Relaxed structures: R-3m Sr2NBr(0001) on Fm-3m CaS(100)

6 cells of Sr2NBr(0001) on 5 of CaS(100), with [11-20] along [011]; the film is strained by +2.5% and −1.4% in the plane and −0.1% along its normal. The learned potential PET-MAD placed the film on the substrate, for up to three pairs of terminations. DFT then relaxed up to 6 Å on each side of the interface, with the rest of the substrate held and the rest of the film rigid, and the same atoms of each slab alone.

The interface (18 Br, 35 Ca, 18 N, 35 S and 36 Sr atoms), relaxed in r2SCAN+rVV10:
142
Lattice="4.0193 0 0 0 20.0965 0 0 0 56" pbc="T T F"
S 2.013 2.008 7.299
S 2.013 6.027 7.299
S 2.013 10.046 7.299
S 2.013 14.066 7.299
S 2.013 18.085 7.299
Ca 0.003 4.017 7.38
Ca 0.003 8.036 7.38
Ca 0.003 12.055 7.38
Ca 0.003 16.074 7.38
Ca 0.003 20.094 7.38
Ca 2.012 2.009 10.139
Ca 2.012 6.028 10.139
Ca 2.012 10.048 10.139
Ca 2.012 14.067 10.139
Ca 2.012 18.086 10.139
S 0.001 -0.001 10.173
S 0.001 4.019 10.173
S 0.001 8.038 10.173
S 0.001 12.057 10.173
S 0.001 16.076 10.173
Ca 0 0 12.996
S 2.01 2.01 12.996
Ca 0 4.019 12.996
S 2.01 6.029 12.996
Ca 0 8.039 12.996
S 2.01 10.048 12.996
Ca 0 12.058 12.996
S 2.01 14.068 12.996
Ca 0 16.077 12.996
S 2.01 18.087 12.996
S 0 0 15.838
Ca 2.01 2.01 15.838
S 0 4.019 15.838
Ca 2.01 6.029 15.838
S 0 8.039 15.838
Ca 2.01 10.048 15.838
S 0 12.058 15.838
Ca 2.01 14.068 15.838
S 0 16.077 15.838
Ca 2.01 18.087 15.838
Ca 0 0 18.68
S 2.01 2.01 18.68
Ca 0 4.019 18.68
S 2.01 6.029 18.68
Ca 0 8.039 18.68
S 2.01 10.048 18.68
Ca 0 12.058 18.68
S 2.01 14.068 18.68
Ca 0 16.077 18.68
S 2.01 18.087 18.68
S 0.002 0.006 21.535
Ca 2.011 2.007 21.548
S 0.002 4.002 21.484
Ca 2.011 6.037 21.501
S 0.002 8.052 21.523
S 0.002 12.042 21.532
Ca 2.011 14.055 21.51
S 0.002 16.084 21.466
Ca 2.011 18.09 21.529
Ca 2.011 10.047 21.57
Ca 0.003 4.037 24.236
Ca 0.003 16.067 24.204
S 2.013 5.995 24.268
Ca 0.003 7.996 24.336
S 2.013 14.104 24.299
Ca 0.003 20.09 24.346
Ca 0.003 12.087 24.355
S 2.013 18.049 24.385
S 2.013 2.043 24.482
S 2.012 10.037 24.507
Br 0.006 6.668 27.284
Br 0.007 13.104 27.327
Br 0.006 19.864 27.314
Sr 0.008 2.034 29.349
Sr 2.017 5.518 29.317
Sr 0.008 8.778 29.445
Sr 2.017 12.143 29.404
Sr 0.008 15.404 29.417
Sr 2.017 18.838 29.357
N 2.016 0.966 30.687
N 0.007 4.293 30.654
N 2.017 7.673 30.737
N 2.018 14.36 30.724
N 0.008 17.665 30.711
N 0.007 10.988 30.772
Sr 2.017 3.197 31.979
Sr 0.007 6.511 32.031
Sr 2.018 16.587 32.034
Sr 0.008 19.922 32.021
Sr 2.017 9.886 32.074
Sr 0.008 13.214 32.066
Br 0.008 2.103 34.333
Br 2.018 5.452 34.333
Br 0.008 8.802 34.333
Br 2.018 12.151 34.333
Br 0.008 15.501 34.333
Br 2.018 18.85 34.333
Sr 2.021 0.998 36.64
Sr 0.011 4.348 36.64
Sr 2.021 7.697 36.64
Sr 0.011 11.047 36.64
Sr 2.021 14.396 36.64
Sr 0.011 17.745 36.64
N 2.023 3.224 37.97
N 0.013 6.573 37.97
N 2.023 9.923 37.97
N 0.013 13.272 37.97
N 2.023 16.622 37.97
N 0.013 19.971 37.97
Sr 0.014 2.097 39.299
Sr 2.023 5.447 39.299
Sr 0.014 8.796 39.299
Sr 2.023 12.145 39.299
Sr 0.014 15.495 39.299
Sr 2.023 18.844 39.299
Br 2.018 0.987 41.607
Br 0.008 4.336 41.607
Br 2.018 7.685 41.607
Br 0.008 11.035 41.607
Br 2.018 14.384 41.607
Br 0.008 17.734 41.607
Sr 2.018 3.238 43.922
Sr 0.008 6.625 43.906
Sr 2.018 9.937 43.922
Sr 0.008 13.324 43.906
Sr 2.018 16.636 43.922
Sr 0.008 20.023 43.906
N 0.003 2.159 45.236
N 2.014 5.473 45.211
N 0.003 8.858 45.236
N 2.014 12.171 45.211
N 0.003 15.557 45.236
N 2.014 18.87 45.211
Sr 0.009 4.413 46.527
Sr 0.009 11.112 46.527
Sr 0.009 17.811 46.527
Sr 2.019 0.948 46.616
Sr 2.019 7.646 46.616
Sr 2.019 14.345 46.616
Br 0.007 6.596 48.702
Br 0.007 13.295 48.702
Br 0.007 19.994 48.702

The strained slab of R-3m Sr2NBr(0001) alone (18 Br, 18 N and 36 Sr atoms), relaxed in r2SCAN+rVV10:
72
Lattice="4.0193 0 0 0 20.0965 0 0 0 34.56" pbc="T T F"
Br 0.01 6.539 6.561
Br 0.011 13.239 6.56
Br 0.011 19.938 6.56
Sr 2.02 5.484 8.644
Sr 2.022 12.183 8.643
Sr 2.021 18.881 8.643
Sr 0.013 2.019 8.729
Sr 0.01 8.717 8.729
Sr 0.013 15.416 8.729
N 2.02 0.96 10.032
N 0.011 4.28 10.012
N 2.019 7.659 10.033
N 0.007 10.979 10.012
N 2.021 14.358 10.033
N 0.01 17.677 10.012
Sr 2.023 3.193 11.331
Sr 2.02 9.893 11.33
Sr 2.023 16.591 11.33
Sr 0.012 19.901 11.35
Sr 0.012 6.504 11.351
Sr 0.01 13.203 11.35
Br 0.012 2.095 13.641
Br 2.022 5.445 13.641
Br 0.012 8.794 13.641
Br 2.022 12.144 13.641
Br 0.012 15.493 13.641
Br 2.022 18.842 13.641
Sr 2.025 0.991 15.948
Sr 0.016 4.34 15.948
Sr 2.025 7.69 15.948
Sr 0.016 11.039 15.948
Sr 2.025 14.388 15.948
Sr 0.016 17.738 15.948
N 2.027 3.216 17.278
N 0.018 6.566 17.278
N 2.027 9.915 17.278
N 0.018 13.265 17.278
N 2.027 16.614 17.278
N 0.018 19.963 17.278
Sr 0.018 2.09 18.607
Sr 2.028 5.439 18.607
Sr 0.018 8.788 18.607
Sr 2.028 12.138 18.607
Sr 0.018 15.487 18.607
Sr 2.028 18.837 18.607
Br 2.022 0.979 20.915
Br 0.012 4.328 20.915
Br 2.022 7.678 20.915
Br 0.012 11.027 20.915
Br 2.022 14.377 20.915
Br 0.012 17.726 20.915
Sr 2.022 3.23 23.23
Sr 0.013 6.617 23.214
Sr 2.022 9.929 23.23
Sr 0.013 13.316 23.214
Sr 2.022 16.628 23.23
Sr 0.013 20.015 23.214
N 0.007 2.152 24.544
N 2.019 5.465 24.519
N 0.007 8.851 24.544
N 2.019 12.164 24.519
N 0.007 15.549 24.544
N 2.019 18.863 24.519
Sr 0.013 4.405 25.835
Sr 0.013 11.104 25.835
Sr 0.013 17.803 25.835
Sr 2.023 0.94 25.924
Sr 2.023 7.639 25.924
Sr 2.023 14.338 25.924
Br 0.012 6.589 28.01
Br 0.012 13.287 28.01
Br 0.012 19.986 28.01
